Relaxed surfaces of FeAl2 (I4/mmm)

Miller indices refer to the conventional cell with roughly a = 3.0 Å, c = 8.5 Å. A slab's termination, or an adsorbate's site, needn't be the most stable one. Unless it was free, the lattice is the bulk crystal's, which may come from another functional.

A (001) slab with C added as an adsorbate (Al16CFe8), relaxed in RPBE with the first 12 atoms held:
25
Lattice="4.2787 4.2781 0 -4.2787 4.2781 0 0 0 21.0519" pbc="T T F"
Al 0 0 5.835
Al -2.139 2.139 5.835
Al 2.139 2.139 5.835
Al 0 4.278 5.835
Fe 0 2.139 7.11
Fe -2.139 4.278 7.11
Fe 2.139 4.278 7.11
Fe 0 6.417 7.11
Al 0 0 8.438
Al -2.139 2.139 8.438
Al 2.139 2.139 8.438
Al 0 4.278 8.438
Al 0 2.196 10.144
Al -2.082 4.278 10.144
Al 2.082 4.278 10.144
Al 0 6.36 10.144
Fe 0 0 11.126
Fe -2.139 2.139 11.345
Fe 2.139 2.139 11.345
Fe 0 4.278 11.622
Al 0 1.959 12.788
Al -2.319 4.278 12.788
Al 2.319 4.278 12.788
Al 0 6.597 12.788
C 0 0 13.405

A (001) slab with O added as an adsorbate (Al16Fe8O), relaxed in RPBE with the first 12 atoms held:
25
Lattice="4.2787 4.2781 0 -4.2787 4.2781 0 0 0 21.0519" pbc="T T F"
Al 0 0 5.835
Al -2.139 2.139 5.835
Al 2.139 2.139 5.835
Al 0 4.278 5.835
Fe 0 2.139 7.11
Fe -2.139 4.278 7.11
Fe 2.139 4.278 7.11
Fe 0 6.417 7.11
Al 0 0 8.438
Al -2.139 2.139 8.438
Al 2.139 2.139 8.438
Al 0 4.278 8.438
Al 2.105 4.313 10.092
Al 0.034 6.383 10.092
Al -0.019 2.158 10.162
Al -2.12 4.259 10.162
Fe 2.166 2.166 11.252
Fe 4.252 4.252 11.252
Fe -2.124 2.154 11.51
Fe -0.015 4.263 11.51
Al 2.16 4.258 12.674
Al -0.02 6.437 12.674
Al 0.088 2.051 12.875
Al -2.227 4.366 12.875
O 1.07 1.07 14.006

A (001) slab with O added as an adsorbate (Al16Fe8O), relaxed in RPBE with the first 12 atoms held:
25
Lattice="4.2787 4.2781 0 -4.2787 4.2781 0 0 0 21.0519" pbc="T T F"
Al 0 0 5.835
Al -2.139 2.139 5.835
Al 2.139 2.139 5.835
Al 0 4.278 5.835
Fe 0 2.139 7.11
Fe -2.139 4.278 7.11
Fe 2.139 4.278 7.11
Fe 0 6.417 7.11
Al 0 0 8.438
Al -2.139 2.139 8.438
Al 2.139 2.139 8.438
Al 0 4.278 8.438
Al -0.039 2.139 10.116
Al -2.142 4.234 10.12
Al 2.137 4.322 10.12
Al 0.034 6.417 10.097
Fe 2.128 2.139 11.195
Fe -0.013 4.302 11.439
Fe -0.013 8.532 11.439
Fe -2.11 2.139 11.456
Al 0.097 6.417 12.699
Al -0.002 2.139 12.759
Al 2.128 4.096 12.757
Al -2.15 4.46 12.757
O 1.723 2.139 13.492
